Relaxed structures from a DFT study of atomic Cl adsorbed on Al/Ir-terminated IrAl(110)

They can include metastable forms and reference structures, such as a clean host or a free molecule. Learned potentials proposed many of the starting structures, and made any amorphous part.

A slab (Al32ClIr32), relaxed in rev-vdW-DF2 with the first 32 atoms held:
65
Lattice="10.4141 0 0 -3.4714 9.8185 0 0 0 22.5" pbc="T T F"
Ir 0.868 1.227 6
Al 3.471 1.227 6
Ir 6.075 1.227 6
Al 8.678 1.227 6
Al 0 3.682 6
Ir 2.603 3.682 6
Al 5.207 3.682 6
Ir 7.81 3.682 6
Ir -0.868 6.136 6
Al 1.736 6.136 6
Ir 4.339 6.136 6
Al 6.943 6.136 6
Al -1.736 8.591 6
Ir 0.868 8.591 6
Al 3.471 8.591 6
Ir 6.075 8.591 6
Al 0 0 8.126
Ir 2.603 0 8.126
Al 5.207 0 8.126
Ir 7.81 0 8.126
Ir -0.868 2.455 8.126
Al 1.736 2.455 8.126
Ir 4.339 2.455 8.126
Al 6.943 2.455 8.126
Al -1.736 4.909 8.126
Ir 0.868 4.909 8.126
Al 3.471 4.909 8.126
Ir 6.075 4.909 8.126
Ir -2.603 7.364 8.126
Al 0 7.364 8.126
Ir 2.603 7.364 8.126
Al 5.207 7.364 8.126
Ir 0.888 1.214 10.242
Ir 6.08 1.226 10.197
Ir 2.607 3.679 10.197
Ir 7.81 3.682 10.191
Ir -0.865 6.132 10.198
Ir 4.34 6.136 10.195
Ir 0.852 8.602 10.208
Ir 6.078 8.588 10.196
Al 3.48 1.231 10.278
Al 8.682 1.224 10.264
Al 0.004 3.679 10.265
Al 5.215 3.689 10.265
Al 1.737 6.138 10.272
Al 6.939 6.127 10.265
Al -1.736 8.582 10.279
Al 3.47 8.589 10.272
Ir 4.365 2.48 12.26
Ir 9.544 2.455 12.256
Ir 0.88 4.897 12.276
Ir 6.083 4.904 12.282
Ir 7.794 7.331 12.262
Ir 2.619 7.352 12.274
Ir -0.757 9.743 12.297
Ir 4.355 9.812 12.276
Al 1.753 2.478 12.512
Al 6.961 2.458 12.536
Al 3.486 4.919 12.542
Al 8.682 4.89 12.536
Al 0.02 7.315 12.514
Al 5.202 7.347 12.542
Al 1.79 9.815 12.513
Al 6.928 9.793 12.503
Cl 1.607 0.737 14.383

A slab (Al32ClIr32), relaxed in rev-vdW-DF2 with the first 32 atoms held:
65
Lattice="10.4141 0 0 -3.4714 9.8185 0 0 0 22.5" pbc="T T F"
Ir 0.868 1.227 6
Al 3.471 1.227 6
Ir 6.075 1.227 6
Al 8.678 1.227 6
Al 0 3.682 6
Ir 2.603 3.682 6
Al 5.207 3.682 6
Ir 7.81 3.682 6
Ir -0.868 6.136 6
Al 1.736 6.136 6
Ir 4.339 6.136 6
Al 6.943 6.136 6
Al -1.736 8.591 6
Ir 0.868 8.591 6
Al 3.471 8.591 6
Ir 6.075 8.591 6
Al 0 0 8.126
Ir 2.603 0 8.126
Al 5.207 0 8.126
Ir 7.81 0 8.126
Ir -0.868 2.455 8.126
Al 1.736 2.455 8.126
Ir 4.339 2.455 8.126
Al 6.943 2.455 8.126
Al -1.736 4.909 8.126
Ir 0.868 4.909 8.126
Al 3.471 4.909 8.126
Ir 6.075 4.909 8.126
Ir -2.603 7.364 8.126
Al 0 7.364 8.126
Ir 2.603 7.364 8.126
Al 5.207 7.364 8.126
Ir 0.873 1.227 10.198
Ir 6.095 1.213 10.242
Ir 2.603 3.682 10.191
Ir 7.814 3.68 10.197
Ir -0.867 6.136 10.196
Ir 4.342 6.132 10.198
Ir 0.871 8.588 10.197
Ir 6.059 8.602 10.208
Al 3.475 1.224 10.265
Al 8.687 1.231 10.279
Al 0.007 3.689 10.265
Al 5.211 3.679 10.264
Al 1.731 6.127 10.265
Al 6.944 6.139 10.272
Al -1.738 8.589 10.272
Al 3.47 8.582 10.279
Ir -0.843 2.481 12.262
Ir 4.338 2.456 12.256
Ir 0.875 4.903 12.282
Ir 6.086 4.897 12.276
Ir 2.587 7.33 12.26
Ir -2.587 7.353 12.274
Ir 4.448 9.739 12.297
Ir -0.853 9.811 12.276
Al 1.754 2.457 12.536
Al 6.961 2.477 12.505
Al -1.722 4.919 12.542
Al 3.474 4.891 12.536
Al -0.005 7.347 12.542
Al 5.228 7.314 12.513
Al -3.419 9.816 12.514
Al 1.719 9.794 12.512
Cl 6.784 0.698 14.382

A slab (Al32ClIr32), relaxed in rev-vdW-DF2 with the first 32 atoms held:
65
Lattice="10.4141 0 0 -3.4714 9.8185 0 0 0 22.5" pbc="T T F"
Ir 0.868 1.227 6
Al 3.471 1.227 6
Ir 6.075 1.227 6
Al 8.678 1.227 6
Al 0 3.682 6
Ir 2.603 3.682 6
Al 5.207 3.682 6
Ir 7.81 3.682 6
Ir -0.868 6.136 6
Al 1.736 6.136 6
Ir 4.339 6.136 6
Al 6.943 6.136 6
Al -1.736 8.591 6
Ir 0.868 8.591 6
Al 3.471 8.591 6
Ir 6.075 8.591 6
Al 0 0 8.126
Ir 2.603 0 8.126
Al 5.207 0 8.126
Ir 7.81 0 8.126
Ir -0.868 2.455 8.126
Al 1.736 2.455 8.126
Ir 4.339 2.455 8.126
Al 6.943 2.455 8.126
Al -1.736 4.909 8.126
Ir 0.868 4.909 8.126
Al 3.471 4.909 8.126
Ir 6.075 4.909 8.126
Ir -2.603 7.364 8.126
Al 0 7.364 8.126
Ir 2.603 7.364 8.126
Al 5.207 7.364 8.126
Ir 0.888 1.222 10.22
Ir 6.075 1.235 10.202
Ir 2.616 3.664 10.22
Ir 7.813 3.68 10.199
Ir -0.865 6.135 10.199
Ir 4.35 6.127 10.194
Ir 0.861 8.588 10.202
Ir 6.088 8.584 10.194
Al 3.477 1.224 10.251
Al 8.684 1.224 10.251
Al -0.005 3.686 10.282
Al 5.219 3.682 10.306
Al 1.741 6.132 10.251
Al 6.95 6.131 10.258
Al -1.732 8.58 10.307
Al 3.481 8.585 10.283
Ir 7.86 0.005 12.271
Ir 4.402 2.341 12.297
Ir 9.531 2.408 12.269
Ir 0.907 4.939 12.269
Ir 6.118 4.943 12.29
Ir 2.616 7.316 12.271
Ir 7.793 7.311 12.29
Ir -0.74 9.797 12.296
Al 1.636 2.525 12.482
Al 6.957 2.469 12.539
Al -1.689 4.876 12.537
Al 3.525 4.891 12.476
Al -0.009 7.346 12.539
Al 5.197 7.37 12.547
Al 1.85 9.738 12.478
Al -3.436 9.773 12.476
Cl 2.834 1.681 14.322
